Relaxed structures: MgPtP

In MgPtP, one P atom in 8 (site 1 of 2) was replaced by B, C or O. All runs used one cell of 24 atoms, in which the atoms and the lattice relaxed.

MgPtP (Pmc21), relaxed in r2SCAN:
{"group": "Pmc2_1", "cell": {"a": 3.935, "b": 8.259, "c": 6.287}, "sites": [["Mg", "2a", 0, 0.0828, 0.9977], ["Mg", "2a", 0, 0.3612, 0.4272], ["P", "2b", 0.5, 0.109, 0.3137], ["P", "2b", 0.5, 0.4338, 0.7339], ["Pt", "2b", 0.5, 0.1593, 0.6829], ["Pt", "2b", 0.5, 0.3221, 0.0676]]}

MgPtP (Pmc21), relaxed in PBEsol:
{"group": "Pmc2_1", "cell": {"a": 3.925, "b": 8.245, "c": 6.255}, "sites": [["Mg", "2a", 0, 0.0834, 0.997], ["Mg", "2a", 0, 0.3584, 0.4266], ["P", "2b", 0.5, 0.1082, 0.3138], ["P", "2b", 0.5, 0.4343, 0.7343], ["Pt", "2b", 0.5, 0.1594, 0.6827], ["Pt", "2b", 0.5, 0.3214, 0.0685]]}

MgPtP (Pmc21), relaxed in r2SCAN+SOC:
{"group": "Pmc2_1", "cell": {"a": 3.94, "b": 8.249, "c": 6.277}, "sites": [["Mg", "2a", 0, 0.0834, 0.9973], ["Mg", "2a", 0, 0.3603, 0.4272], ["P", "2b", 0.5, 0.109, 0.3137], ["P", "2b", 0.5, 0.4336, 0.734], ["Pt", "2b", 0.5, 0.1593, 0.6828], ["Pt", "2b", 0.5, 0.3225, 0.0679]]}

MgPtP (Pmc21), relaxed in HSE06:
{"group": "Pmc2_1", "cell": {"a": 3.933, "b": 8.25, "c": 6.273}, "sites": [["Mg", "2a", 0, 0.0822, 0.9985], ["Mg", "2a", 0, 0.3615, 0.4272], ["P", "2b", 0.5, 0.1088, 0.3136], ["P", "2b", 0.5, 0.4342, 0.7337], ["Pt", "2b", 0.5, 0.1601, 0.6833], ["Pt", "2b", 0.5, 0.3223, 0.0665]]}

MgPtP (Pmc21), relaxed in HISS:
{"group": "Pmc2_1", "cell": {"a": 3.925, "b": 8.224, "c": 6.264}, "sites": [["Mg", "2a", 0, 0.0815, 0.9993], ["Mg", "2a", 0, 0.3635, 0.4277], ["P", "2b", 0.5, 0.1091, 0.3135], ["P", "2b", 0.5, 0.434, 0.7336], ["Pt", "2b", 0.5, 0.1605, 0.6834], ["Pt", "2b", 0.5, 0.3228, 0.0654]]}

B substituting for P (site 1 of 2) in MgPtP (Pmc21), 1 in 8, relaxed in r2SCAN:
24
Lattice="-3.8617 0.016 -6.2623 3.8617 0.016 -6.2623 0 -8.2228 0.0215" pbc="T T T"
Mg 0.016 -2.951 -12.058
Mg 0.052 -0.609 -9.38
Mg 0.062 -5.299 -8.872
P -1.931 -7.285 -8.198
B 1.931 -7.296 -8.196
P -1.931 -3.553 -7.757
P 1.931 -3.508 -7.672
Pt 1.931 -1.16 -7.453
Pt -1.931 -1.276 -7.418
Pt 1.931 -5.636 -6.78
Pt -1.931 -5.552 -6.65
Mg 0.033 -7.54 -6.263
Mg 3.829 -7.54 -6.263
Mg -0.016 -2.967 -5.795
P -1.931 -0.897 -5.083
P 1.931 -0.856 -5.106
P 1.931 -4.628 -4.666
P -1.931 -4.699 -4.537
Pt 1.931 -6.874 -4.258
Pt -1.931 -6.936 -4.114
Pt 1.931 -2.628 -3.574
Pt -1.931 -2.659 -3.54
Mg -0.052 -0.625 -3.117
Mg -0.062 -5.316 -2.61

B substituting for P (site 1 of 2) in MgPtP (Pmc21), 1 in 8, relaxed in PBEsol:
24
Lattice="-3.8487 0.0158 -6.2346 3.8487 0.0158 -6.2346 0 -8.2051 0.021" pbc="T T T"
Mg 0.013 -2.924 -12.002
Mg 0.052 -0.603 -9.325
Mg 0.06 -5.312 -8.838
P -1.924 -7.278 -8.162
B 1.924 -7.288 -8.164
P -1.924 -3.553 -7.727
P 1.924 -3.509 -7.643
Pt -1.924 -1.279 -7.379
Pt 1.924 -1.162 -7.411
Pt 1.924 -5.629 -6.753
Pt -1.924 -5.544 -6.624
Mg 0.032 -7.518 -6.238
Mg 3.817 -7.518 -6.238
Mg -0.013 -2.94 -5.767
P -1.924 -0.888 -5.059
P 1.924 -0.85 -5.08
P 1.924 -4.617 -4.648
P -1.924 -4.682 -4.521
Pt 1.924 -6.859 -4.237
Pt -1.924 -6.922 -4.101
Pt 1.924 -2.617 -3.562
Pt -1.924 -2.647 -3.528
Mg -0.052 -0.618 -3.091
Mg -0.06 -5.328 -2.603

B substituting for P (site 1 of 2) in MgPtP (Pmc21), 1 in 8, relaxed in r2SCAN+SOC:
24
Lattice="-3.8675 0.0163 -6.2513 3.8675 0.0163 -6.2513 0 -8.2106 0.0218" pbc="T T T"
Mg 0.013 -2.938 -12.034
Mg 0.054 -0.606 -9.359
Mg 0.065 -5.306 -8.857
P -1.934 -7.276 -8.182
B 1.934 -7.283 -8.183
P -1.934 -3.547 -7.743
P 1.934 -3.502 -7.663
Pt -1.934 -1.276 -7.402
Pt 1.934 -1.161 -7.437
Pt 1.934 -5.619 -6.764
Pt -1.934 -5.539 -6.642
Mg 0.037 -7.525 -6.254
Mg 3.831 -7.525 -6.254
Mg -0.013 -2.955 -5.783
P -1.934 -0.892 -5.075
P 1.934 -0.857 -5.096
P 1.934 -4.625 -4.653
P -1.934 -4.689 -4.532
Pt 1.934 -6.866 -4.247
Pt -1.934 -6.922 -4.113
Pt 1.934 -2.628 -3.569
Pt -1.934 -2.655 -3.538
Mg -0.054 -0.622 -3.108
Mg -0.065 -5.323 -2.606

B substituting for P (site 1 of 2) in MgPtP (Pmc21), 1 in 8, relaxed in HSE06:
24
Lattice="-3.8583 0.0144 -6.246 3.8583 0.0144 -6.246 0 -8.2127 0.0193" pbc="T T T"
Mg 0.017 -2.949 -12.031
Mg 0.05 -0.619 -9.367
Mg 0.061 -5.271 -8.852
P -1.929 -7.282 -8.179
B 1.929 -7.291 -8.176
P -1.929 -3.556 -7.737
P 1.929 -3.51 -7.647
Pt -1.929 -1.283 -7.406
Pt 1.929 -1.163 -7.442
Pt 1.929 -5.635 -6.753
Pt -1.929 -5.551 -6.629
Mg 0.031 -7.537 -6.24
Mg 3.827 -7.537 -6.24
Mg -0.017 -2.964 -5.785
P -1.929 -0.898 -5.071
P 1.929 -0.855 -5.096
P 1.929 -4.621 -4.655
P -1.929 -4.694 -4.521
Pt 1.929 -6.862 -4.247
Pt -1.929 -6.922 -4.106
Pt 1.929 -2.629 -3.563
Pt -1.929 -2.66 -3.524
Mg -0.05 -0.634 -3.121
Mg -0.061 -5.285 -2.606

B substituting for P (site 1 of 2) in MgPtP (Pmc21), 1 in 8, relaxed in HISS:
24
Lattice="-3.854 0.0111 -6.2328 3.854 0.0111 -6.2328 0 -8.1887 0.015" pbc="T T T"
Mg 0.02 -2.966 -12.012
Mg 0.05 -0.63 -9.358
Mg 0.061 -5.227 -8.841
P -1.927 -7.264 -8.165
B 1.927 -7.269 -8.161
P -1.927 -3.55 -7.717
P 1.927 -3.499 -7.631
Pt -1.927 -1.284 -7.394
Pt 1.927 -1.167 -7.429
Pt 1.927 -5.617 -6.735
Pt -1.927 -5.542 -6.612
Mg 0.033 -7.523 -6.225
Mg 3.821 -7.523 -6.225
Mg -0.02 -2.978 -5.78
P -1.927 -0.898 -5.062
P 1.927 -0.86 -5.086
P 1.927 -4.611 -4.648
P -1.927 -4.682 -4.513
Pt 1.927 -6.844 -4.242
Pt -1.927 -6.9 -4.103
Pt 1.927 -2.63 -3.551
Pt -1.927 -2.655 -3.513
Mg -0.05 -0.641 -3.125
Mg -0.061 -5.238 -2.608

C substituting for P (site 1 of 2) in MgPtP (Pmc21), 1 in 8, relaxed in r2SCAN:
24
Lattice="-3.8729 0.0127 -6.2297 3.8729 0.0127 -6.2297 0 -8.1948 0.017" pbc="T T T"
Mg 0.015 -2.909 -11.987
Mg 0.071 -0.556 -9.309
Mg 0.054 -5.327 -8.829
P -1.936 -7.265 -8.165
C 1.936 -7.325 -8.141
P -1.936 -3.562 -7.7
P 1.936 -3.513 -7.662
Pt -1.936 -1.288 -7.386
Pt 1.936 -1.194 -7.404
Pt 1.936 -5.629 -6.75
Pt -1.936 -5.549 -6.584
Mg 0.05 -7.531 -6.277
Mg 3.823 -7.531 -6.277
Mg -0.015 -2.921 -5.757
P -1.936 -0.865 -5.065
P 1.936 -0.864 -5.065
P 1.936 -4.625 -4.661
P -1.936 -4.656 -4.499
Pt 1.936 -6.857 -4.252
Pt -1.936 -6.899 -4.095
Pt 1.936 -2.641 -3.556
Pt -1.936 -2.617 -3.532
Mg -0.071 -0.569 -3.079
Mg -0.054 -5.34 -2.599

C substituting for P (site 1 of 2) in MgPtP (Pmc21), 1 in 8, relaxed in PBEsol:
24
Lattice="-3.8706 0.0112 -6.1951 3.8706 0.0112 -6.1951 0 -8.1731 0.015" pbc="T T T"
Mg 0.019 -2.887 -11.925
Mg 0.059 -0.571 -9.253
Mg 0.036 -5.301 -8.792
P -1.935 -7.252 -8.119
C 1.935 -7.319 -8.099
P -1.935 -3.562 -7.66
P 1.935 -3.512 -7.616
Pt 1.935 -1.184 -7.364
Pt -1.935 -1.288 -7.343
Pt 1.935 -5.643 -6.738
Pt -1.935 -5.544 -6.545
Mg 0.036 -7.508 -6.225
Mg 3.834 -7.508 -6.225
Mg -0.019 -2.898 -5.73
P -1.935 -0.858 -5.035
P 1.935 -0.857 -5.038
P 1.935 -4.611 -4.66
P -1.935 -4.644 -4.469
Pt 1.935 -6.838 -4.228
Pt -1.935 -6.887 -4.05
Pt -1.935 -2.606 -3.515
Pt 1.935 -2.634 -3.545
Mg -0.059 -0.583 -3.058
Mg -0.036 -5.312 -2.597

C substituting for P (site 1 of 2) in MgPtP (Pmc21), 1 in 8, relaxed in r2SCAN+SOC:
24
Lattice="-3.881 0.0129 -6.2186 3.881 0.0129 -6.2186 0 -8.1835 0.0172" pbc="T T T"
Mg 0.016 -2.899 -11.967
Mg 0.07 -0.56 -9.291
Mg 0.055 -5.327 -8.814
P -1.941 -7.255 -8.149
C 1.941 -7.312 -8.128
P -1.941 -3.555 -7.687
P 1.941 -3.506 -7.649
Pt -1.941 -1.286 -7.371
Pt 1.941 -1.189 -7.39
Pt 1.941 -5.618 -6.74
Pt -1.941 -5.537 -6.575
Mg 0.049 -7.516 -6.262
Mg 3.832 -7.516 -6.262
Mg -0.016 -2.912 -5.748
P -1.941 -0.864 -5.055
P 1.941 -0.862 -5.057
P 1.941 -4.621 -4.652
P -1.941 -4.65 -4.492
Pt 1.941 -6.848 -4.242
Pt -1.941 -6.89 -4.088
Pt 1.941 -2.64 -3.552
Pt -1.941 -2.616 -3.527
Mg -0.07 -0.573 -3.073
Mg -0.055 -5.34 -2.595

C substituting for P (site 1 of 2) in MgPtP (Pmc21), 1 in 8, relaxed in HSE06:
24
Lattice="-3.8703 0.0104 -6.2147 3.8703 0.0104 -6.2147 0 -8.1823 0.014" pbc="T T T"
Mg 0.016 -2.898 -11.959
Mg 0.075 -0.555 -9.292
Mg 0.06 -5.337 -8.804
P -1.935 -7.26 -8.147
C 1.935 -7.315 -8.127
P -1.935 -3.566 -7.683
P 1.935 -3.508 -7.643
Pt -1.935 -1.298 -7.375
Pt 1.935 -1.196 -7.391
Pt 1.935 -5.619 -6.729
Pt -1.935 -5.544 -6.562
Mg 0.054 -7.525 -6.271
Mg 3.816 -7.525 -6.271
Mg -0.016 -2.909 -5.744
P -1.935 -0.866 -5.058
P 1.935 -0.861 -5.051
P 1.935 -4.616 -4.652
P -1.935 -4.647 -4.488
Pt 1.935 -6.841 -4.247
Pt -1.935 -6.884 -4.091
Pt -1.935 -2.616 -3.518
Pt 1.935 -2.642 -3.544
Mg -0.075 -0.565 -3.077
Mg -0.06 -5.347 -2.589

C substituting for P (site 1 of 2) in MgPtP (Pmc21), 1 in 8, relaxed in HISS:
24
Lattice="-3.8612 0.0101 -6.2053 3.8612 0.0101 -6.2053 0 -8.1576 0.0136" pbc="T T T"
Mg 0.016 -2.895 -11.943
Mg 0.083 -0.545 -9.28
Mg 0.071 -5.334 -8.784
C 1.931 -7.286 -8.114
P -1.931 -7.237 -8.135
P -1.931 -3.555 -7.673
P 1.931 -3.495 -7.636
Pt -1.931 -1.298 -7.366
Pt 1.931 -1.2 -7.38
Pt 1.931 -5.585 -6.701
Pt -1.931 -5.523 -6.548
Mg 0.064 -7.505 -6.273
Mg 3.797 -7.505 -6.273
Mg -0.016 -2.905 -5.737
P -1.931 -0.864 -5.052
P 1.931 -0.861 -5.042
P 1.931 -4.604 -4.635
P -1.931 -4.632 -4.484
Pt 1.931 -6.818 -4.242
Pt -1.931 -6.858 -4.099
Pt -1.931 -2.611 -3.51
Pt 1.931 -2.637 -3.534
Mg -0.083 -0.555 -3.074
Mg -0.071 -5.344 -2.578

O substituting for P (site 1 of 2) in MgPtP (Pmc21), 1 in 8, relaxed in r2SCAN:
24
Lattice="-3.5942 0.1296 -6.5033 3.5942 0.1296 -6.5033 0 -8.4332 0.1733" pbc="T T T"
Mg -0.063 -2.838 -12.385
Mg 0.27 -0.226 -9.609
Mg 0.1 -5.38 -9.228
P -1.797 -7.314 -8.398
P 1.797 -3.584 -8.161
O 1.797 -7.878 -7.956
P -1.797 -3.379 -7.983
Pt -1.797 -1.113 -7.641
Pt 1.797 -1.474 -7.542
Pt -1.797 -5.43 -7
Pt 1.797 -5.196 -6.683
Mg 0.238 -7.509 -6.553
Mg 3.356 -7.509 -6.553
Mg 0.063 -2.967 -5.881
P -1.797 -0.799 -5.297
P 1.797 -0.919 -5.195
P -1.797 -4.716 -4.766
Pt -1.797 -6.993 -4.543
P 1.797 -4.722 -4.497
Pt 1.797 -7.094 -4.318
Pt -1.797 -2.608 -3.731
Pt 1.797 -2.587 -3.544
Mg -0.27 -0.356 -3.106
Mg -0.1 -5.51 -2.724

O substituting for P (site 1 of 2) in MgPtP (Pmc21), 1 in 8, relaxed in PBEsol:
24
Lattice="-3.5578 0.1302 -6.4794 3.5578 0.1302 -6.4794 0 -8.417 0.1737" pbc="T T T"
Mg -0.059 -2.83 -12.361
Mg 0.249 -0.24 -9.584
Mg 0.122 -5.418 -9.155
P -1.779 -7.308 -8.359
P 1.779 -3.555 -8.13
P -1.779 -3.389 -7.979
O 1.779 -7.825 -7.938
Pt -1.779 -1.121 -7.618
Pt 1.779 -1.436 -7.522
Pt -1.779 -5.418 -6.961
Pt 1.779 -5.18 -6.651
Mg 0.22 -7.49 -6.517
Mg 3.338 -7.49 -6.517
Mg 0.059 -2.96 -5.882
P -1.779 -0.803 -5.29
P 1.779 -0.897 -5.185
P -1.779 -4.705 -4.733
Pt -1.779 -6.983 -4.532
P 1.779 -4.704 -4.462
Pt 1.779 -7.065 -4.286
Pt -1.779 -2.599 -3.727
Pt 1.779 -2.562 -3.548
Mg -0.249 -0.37 -3.105
Mg -0.122 -5.548 -2.675

O substituting for P (site 1 of 2) in MgPtP (Pmc21), 1 in 8, relaxed in r2SCAN+SOC:
24
Lattice="-3.6062 0.1247 -6.4886 3.6062 0.1247 -6.4886 0 -8.4179 0.1668" pbc="T T T"
Mg -0.065 -2.841 -12.363
Mg 0.271 -0.234 -9.592
Mg 0.106 -5.381 -9.206
P -1.803 -7.312 -8.384
P 1.803 -3.58 -8.138
P -1.803 -3.383 -7.967
O 1.803 -7.866 -7.945
Pt -1.803 -1.121 -7.627
Pt 1.803 -1.469 -7.525
Pt -1.803 -5.428 -6.989
Pt 1.803 -5.2 -6.671
Mg 0.238 -7.502 -6.541
Mg 3.368 -7.502 -6.541
Mg 0.065 -2.965 -5.874
P -1.803 -0.797 -5.287
P 1.803 -0.918 -5.183
P -1.803 -4.708 -4.762
Pt -1.803 -6.979 -4.54
P 1.803 -4.714 -4.491
Pt 1.803 -7.076 -4.309
Pt -1.803 -2.608 -3.725
Pt 1.803 -2.589 -3.54
Mg -0.271 -0.359 -3.103
Mg -0.106 -5.506 -2.717

O substituting for P (site 1 of 2) in MgPtP (Pmc21), 1 in 8, relaxed in HSE06:
24
Lattice="-3.5724 0.1254 -6.5 3.5724 0.1254 -6.5 0 -8.4342 0.1678" pbc="T T T"
Mg -0.063 -2.837 -12.373
Mg 0.265 -0.235 -9.613
Mg 0.109 -5.411 -9.208
P -1.786 -7.328 -8.393
P 1.786 -3.57 -8.155
O 1.786 -7.879 -7.953
P -1.786 -3.393 -7.999
Pt 1.786 -1.465 -7.556
Pt -1.786 -1.138 -7.64
Pt -1.786 -5.424 -6.998
Pt 1.786 -5.171 -6.68
Mg 0.241 -7.512 -6.561
Mg 3.332 -7.512 -6.561
Mg 0.063 -2.962 -5.873
P -1.786 -0.812 -5.304
P 1.786 -0.919 -5.2
P -1.786 -4.729 -4.754
Pt -1.786 -7.002 -4.566
P 1.786 -4.72 -4.491
Pt 1.786 -7.09 -4.325
Pt -1.786 -2.621 -3.721
Pt 1.786 -2.585 -3.538
Mg -0.265 -0.36 -3.113
Mg -0.109 -5.537 -2.708

O substituting for P (site 1 of 2) in MgPtP (Pmc21), 1 in 8, relaxed in HISS:
24
Lattice="-3.5741 0.1153 -6.487 3.5741 0.1153 -6.487 0 -8.4095 0.1548" pbc="T T T"
Mg -0.063 -2.84 -12.337
Mg 0.275 -0.241 -9.596
Mg 0.11 -5.403 -9.209
P -1.787 -7.315 -8.389
P 1.787 -3.572 -8.132
P -1.787 -3.392 -7.984
O 1.787 -7.888 -7.95
Pt -1.787 -1.152 -7.627
Pt 1.787 -1.48 -7.543
Pt -1.787 -5.417 -6.995
Pt 1.787 -5.17 -6.676
Mg 0.248 -7.505 -6.568
Mg 3.326 -7.505 -6.568
Mg 0.063 -2.955 -5.85
P -1.787 -0.819 -5.291
P 1.787 -0.921 -5.188
P -1.787 -4.723 -4.758
Pt -1.787 -6.986 -4.578
P 1.787 -4.709 -4.496
Pt 1.787 -7.07 -4.335
Pt -1.787 -2.633 -3.699
Pt 1.787 -2.589 -3.526
Mg -0.275 -0.356 -3.109
Mg -0.11 -5.518 -2.722
